Relaxed crystal structures

Li2FeSnO4 (C2/c), relaxed in r2SCAN+U:
{"group": "C2/c", "cell": {"a": 8.419, "b": 8.781, "c": 6.07, "beta": 133.22}, "sites": [["Li", "4a", 0, 0, 0], ["Li", "4c", 0.25, 0.25, 0], ["Fe", "4b", 0, 0.5, 0], ["Sn", "4d", 0.25, 0.25, 0.5], ["O", "8f", 0.0119, 0.2473, 0.0247], ["O", "8f", 0.2422, 0.4827, 0.4975]]}

Li2NiFeO4 (C2/c), relaxed in r2SCAN+U:
{"group": "C2/c", "cell": {"a": 8.475, "b": 8.095, "c": 5.885, "beta": 136.11}, "sites": [["Li", "4a", 0, 0, 0], ["Li", "4c", 0.25, 0.25, 0], ["Fe", "4b", 0, 0.5, 0], ["Ni", "4d", 0.25, 0.25, 0.5], ["O", "8f", 0.0184, 0.2541, 0.0316], ["O", "8f", 0.2386, 0.4864, 0.4939]]}

Li2NiFeO4 (P2/c), relaxed in r2SCAN+U:
{"group": "P2/c", "cell": {"a": 5.035, "b": 5.738, "c": 5.04, "beta": 110.54}, "sites": [["Fe", "2e", 0, 0.8763, 0.25], ["Ni", "2f", 0.5, 0.6241, 0.25], ["Li", "2f", 0.5, 0.1263, 0.25], ["Li", "2e", 0, 0.3766, 0.25], ["O", "4g", 0.7631, 0.1291, 0.9898], ["O", "4g", 0.2728, 0.6225, 0.4745]]}

LiNi2FeO4 (P2/m), relaxed in r2SCAN+U:
{"group": "P2/m", "cell": {"a": 5.025, "b": 2.974, "c": 5.051, "beta": 108.06}, "sites": [["Fe", "1a", 0, 0, 0], ["Ni", "1g", 0.5, 0, 0.5], ["Ni", "1e", 0.5, 0.5, 0], ["Li", "1f", 0, 0.5, 0.5], ["O", "2n", 0.2425, 0.5, 0.247], ["O", "2m", 0.7479, 0, 0.2384]]}

LiNi2FeO4 (P2/m), relaxed in HSE06:
{"group": "P2/m", "cell": {"a": 5.01, "b": 2.975, "c": 5.03, "beta": 108.09}, "sites": [["Fe", "1a", 0, 0, 0], ["Ni", "1g", 0.5, 0, 0.5], ["Ni", "1e", 0.5, 0.5, 0], ["Li", "1f", 0, 0.5, 0.5], ["O", "2n", 0.2417, 0.5, 0.2467], ["O", "2m", 0.7479, 0, 0.2353]]}

Li2FeCrO4 (P2/c), relaxed in r2SCAN+U:
{"group": "P2/c", "cell": {"a": 5.142, "b": 5.705, "c": 5.135, "beta": 112.57}, "sites": [["Fe", "2e", 0, 0.8738, 0.25], ["Cr", "2f", 0.5, 0.6249, 0.25], ["Li", "2f", 0.5, 0.1259, 0.25], ["Li", "2e", 0, 0.3757, 0.25], ["O", "4g", 0.7629, 0.1274, 0.9831], ["O", "4g", 0.268, 0.6228, 0.4852]]}

Ni2FeO3(OH) (Pm), relaxed in r2SCAN+U:
{"group": "Pm", "cell": {"a": 5.223, "b": 2.944, "c": 5.232, "beta": 113.72}, "sites": [["Fe", "1a", 0, 0, 0], ["Ni", "1a", 0.4526, 0, 0.556], ["Ni", "1b", 0.4905, 0.5, 0.065], ["H", "1a", 0.8934, 0, 0.4623], ["O", "1b", 0.2163, 0.5, 0.2734], ["O", "1b", 0.7189, 0.5, 0.8278], ["O", "1a", 0.699, 0, 0.3293], ["O", "1a", 0.2414, 0, 0.8125]]}

LiNi2FeO4 (P2/c), relaxed in r2SCAN+U:
{"group": "P2/c", "cell": {"a": 5.138, "b": 5.853, "c": 5.129, "beta": 110.17}, "sites": [["Fe", "2e", 0, 0.8737, 0.25], ["Ni", "2f", 0.5, 0.6268, 0.25], ["Li", "2f", 0.5, 0.1259, 0.25], ["Ni", "2e", 0, 0.3728, 0.25], ["O", "4g", 0.7644, 0.1222, 0.9935], ["O", "4g", 0.2478, 0.6246, 0.4921]]}

LiNi2FeO4 (P2/c), relaxed in HSE06:
{"group": "P2/c", "cell": {"a": 5.134, "b": 5.835, "c": 5.117, "beta": 110.2}, "sites": [["Fe", "2e", 0, 0.8731, 0.25], ["Ni", "2f", 0.5, 0.6271, 0.25], ["Li", "2f", 0.5, 0.1255, 0.25], ["Ni", "2e", 0, 0.3722, 0.25], ["O", "4g", 0.7657, 0.1218, 0.9928], ["O", "4g", 0.2471, 0.6247, 0.4915]]}

MgMn2FeO4 (Pc), relaxed in r2SCAN+U:
{"group": "Pc", "cell": {"a": 5.371, "b": 6.161, "c": 5.344, "beta": 110.29}, "sites": [["Mg", "2a", 0, 0.1246, 0], ["Mn", "2a", 0.4945, 0.1256, 0.5036], ["Mn", "2a", 0.5032, 0.3756, 0.0014], ["Fe", "2a", 0.9988, 0.3742, 0.5024], ["O", "2a", 0.2373, 0.377, 0.2337], ["O", "2a", 0.2394, 0.1147, 0.7562], ["O", "2a", 0.7512, 0.3637, 0.7572], ["O", "2a", 0.7693, 0.1266, 0.2587]]}

LiNi2FeO4 (Imma), relaxed in r2SCAN+U:
{"group": "Imma", "cell": {"a": 5.936, "b": 5.932, "c": 8.153}, "sites": [["Fe", "4a", 0, 0, 0], ["Ni", "4b", 0, 0, 0.5], ["Ni", "4c", 0.25, 0.25, 0.25], ["Li", "4d", 0.25, 0.25, 0.75], ["O", "8h", 0, 0.0069, 0.2453], ["O", "8i", 0.2446, 0.25, 0.9977]]}

LiNi2FeO4 (P4122), relaxed in r2SCAN+U:
{"group": "P4_122", "cell": {"a": 5.865, "c": 8.42}, "sites": [["Fe", "4a", 0, 0.2497, 0], ["Li", "4a", 0, 0.75, 0], ["Ni", "4b", 0.5, 0.7501, 0], ["Ni", "4b", 0.5, 0.2478, 0], ["O", "8d", 0.248, 0.0032, 0.9895], ["O", "8d", 0.2495, 0.4943, 0.0028]]}
